Relaxed structures: Zr(0001) on LaScO3(010) (orthorhombic perovskite structure)

The metal film is strained to fit the substrate, and the learned potential PET-MAD placed it. DFT then relaxed the substrate's upper half and the film's two nearest planes, with the rest of the film rigid.

The strained film alone (40 Zr atoms), relaxed in r2SCAN+rVV10:
40
Lattice="0 5.7757 0 -16.9937 0 0 0 0 36.3198" pbc="T T F"
Zr -7.79 0.232 23.134
Zr -2.69 3.118 23.125
Zr -11.203 0.239 23.237
Zr -4.405 0.203 23.242
Zr -14.542 0.257 23.205
Zr -16.296 3.129 23.248
Zr -12.906 3.133 23.159
Zr -1.048 0.222 23.261
Zr -9.49 3.088 23.265
Zr -6.08 3.112 23.271
Zr -9.439 5.123 25.545
Zr -7.792 2.121 25.57
Zr -14.559 2.197 25.554
Zr -11.261 2.24 25.568
Zr -4.292 2.191 25.561
Zr -1.032 2.228 25.561
Zr -2.724 4.982 25.57
Zr -16.254 5.139 25.562
Zr -12.901 5.057 25.568
Zr -6.17 5.109 25.559
Zr -14.591 0.178 28.151
Zr -11.192 0.178 28.151
Zr -7.793 0.178 28.151
Zr -4.394 0.178 28.151
Zr -0.996 0.178 28.151
Zr -16.29 3.066 28.151
Zr -12.891 3.066 28.151
Zr -9.492 3.066 28.151
Zr -6.094 3.066 28.151
Zr -2.695 3.066 28.151
Zr -14.591 2.104 30.72
Zr -11.192 2.104 30.72
Zr -7.793 2.104 30.72
Zr -4.394 2.104 30.72
Zr -0.996 2.104 30.72
Zr -16.29 4.992 30.72
Zr -12.891 4.992 30.72
Zr -9.492 4.992 30.72
Zr -6.094 4.992 30.72
Zr -2.695 4.992 30.72

The substrate's slab alone (24 La, 72 O and 24 Sc atoms), relaxed in r2SCAN+rVV10:
120
Lattice="0 5.7757 0 -16.9937 0 0 0 0 36.3198" pbc="T T F"
Sc -14.254 2.979 5.5
Sc -8.589 2.979 5.5
Sc -2.924 2.979 5.5
O -15.6 1.767 5.837
O -9.936 1.767 5.837
O -4.271 1.767 5.837
O -15.212 4.508 5.894
O -9.547 4.508 5.894
O -3.883 4.508 5.894
O -13.447 2.675 7.278
O -7.783 2.675 7.278
O -2.118 2.675 7.278
La -14.298 0.259 7.429
La -8.633 0.259 7.429
La -2.969 0.259 7.429
La -16.814 3.242 7.424
La -11.15 3.242 7.424
La -5.485 3.242 7.424
O -12.034 5.476 7.501
O -6.37 5.476 7.501
O -0.705 5.476 7.501
O -15.802 1.709 8.992
O -10.138 1.709 8.992
O -4.473 1.709 8.992
O -15.335 4.567 9.017
O -9.67 4.567 9.017
O -4.006 4.567 9.017
Sc -11.384 0.015 9.402
Sc -5.719 0.015 9.402
Sc -0.055 0.015 9.402
Sc -14.127 2.889 9.463
Sc -8.463 2.889 9.463
Sc -2.798 2.889 9.463
O -13.004 1.208 9.883
O -7.339 1.208 9.883
O -1.674 1.208 9.883
O -12.503 4.072 9.923
O -6.839 4.072 9.923
O -1.174 4.072 9.923
O -14.705 3.058 11.447
O -9.04 3.058 11.447
O -3.376 3.058 11.447
O -16.444 0.185 11.461
O -10.779 0.185 11.461
O -5.114 0.185 11.461
La -11.384 2.636 11.471
La -5.719 2.636 11.471
La -0.055 2.636 11.471
La -14.114 5.53 11.47
La -8.449 5.53 11.47
La -2.785 5.53 11.47
O -13.004 1.18 13.063
O -7.339 1.18 13.063
O -1.675 1.18 13.063
O -12.487 4.068 13.063
O -6.822 4.068 13.063
O -1.158 4.068 13.063
Sc -11.329 0 13.481
Sc -5.665 0 13.481
Sc 0 0 13.481
Sc -14.161 2.888 13.481
Sc -8.497 2.888 13.481
Sc -2.832 2.888 13.481
O -15.841 1.713 13.89
O -10.176 1.713 13.89
O -4.512 1.713 13.89
O -15.315 4.601 13.873
O -9.651 4.601 13.873
O -3.986 4.601 13.873
La -14.216 0.25 15.483
La -8.552 0.25 15.483
La -2.887 0.25 15.483
O -13.614 2.701 15.498
O -7.949 2.701 15.498
O -2.284 2.701 15.498
La -16.949 3.132 15.486
La -11.284 3.132 15.486
La -5.62 3.132 15.486
O -11.872 5.603 15.512
O -6.207 5.603 15.512
O -0.543 5.603 15.512
O -15.337 4.589 17.029
O -9.672 4.589 17.029
O -4.008 4.589 17.029
O -15.836 1.677 17.072
O -10.172 1.677 17.072
O -4.507 1.677 17.072
Sc -16.959 5.772 17.495
Sc -11.295 5.772 17.495
Sc -5.63 5.772 17.495
Sc -14.218 2.871 17.555
Sc -8.553 2.871 17.555
Sc -2.889 2.871 17.555
O -12.504 4.096 17.941
O -6.84 4.096 17.941
O -1.175 4.096 17.941
O -12.97 1.177 17.966
O -7.306 1.177 17.966
O -1.641 1.177 17.966
La -11.468 2.628 19.528
La -5.803 2.628 19.528
La -0.139 2.628 19.528
O -14.869 3.187 19.455
O -9.204 3.187 19.455
O -3.539 3.187 19.455
La -13.982 5.421 19.533
La -8.317 5.421 19.533
La -2.653 5.421 19.533
O -16.28 0.211 19.677
O -10.615 0.211 19.677
O -4.951 0.211 19.677
O -12.767 1.119 21.12
O -7.102 1.119 21.12
O -1.438 1.119 21.12
O -12.381 4.155 21.062
O -6.716 4.155 21.062
O -1.052 4.155 21.062
Sc -11.421 5.682 21.456
Sc -5.756 5.682 21.456
Sc -0.091 5.682 21.456

The strained film alone (40 Zr atoms), relaxed in r2SCAN+rVV10:
40
Lattice="0 5.7757 0 -16.9937 0 0 0 0 36.3198" pbc="T T F"
Zr -14.397 0.062 23.92
Zr -10.998 0.062 23.92
Zr -7.599 0.062 23.92
Zr -4.2 0.062 23.92
Zr -0.802 0.062 23.92
Zr -16.096 2.95 23.92
Zr -12.697 2.95 23.92
Zr -9.299 2.95 23.92
Zr -5.9 2.95 23.92
Zr -2.501 2.95 23.92
Zr -14.398 2.029 26.271
Zr -11 2.029 26.271
Zr -7.601 2.029 26.271
Zr -4.202 2.029 26.271
Zr -0.803 2.029 26.271
Zr -16.098 4.917 26.271
Zr -12.699 4.917 26.271
Zr -9.3 4.917 26.271
Zr -5.901 4.917 26.271
Zr -2.503 4.917 26.271
Zr -14.397 0.023 28.859
Zr -10.998 0.023 28.859
Zr -7.599 0.023 28.859
Zr -4.201 0.023 28.859
Zr -0.802 0.023 28.859
Zr -16.096 2.911 28.859
Zr -12.697 2.911 28.859
Zr -9.299 2.911 28.859
Zr -5.9 2.911 28.859
Zr -2.501 2.911 28.859
Zr -14.397 1.948 31.428
Zr -10.998 1.948 31.428
Zr -7.599 1.948 31.428
Zr -4.201 1.948 31.428
Zr -0.802 1.948 31.428
Zr -16.096 4.836 31.428
Zr -12.697 4.836 31.428
Zr -9.299 4.836 31.428
Zr -5.9 4.836 31.428
Zr -2.501 4.836 31.428
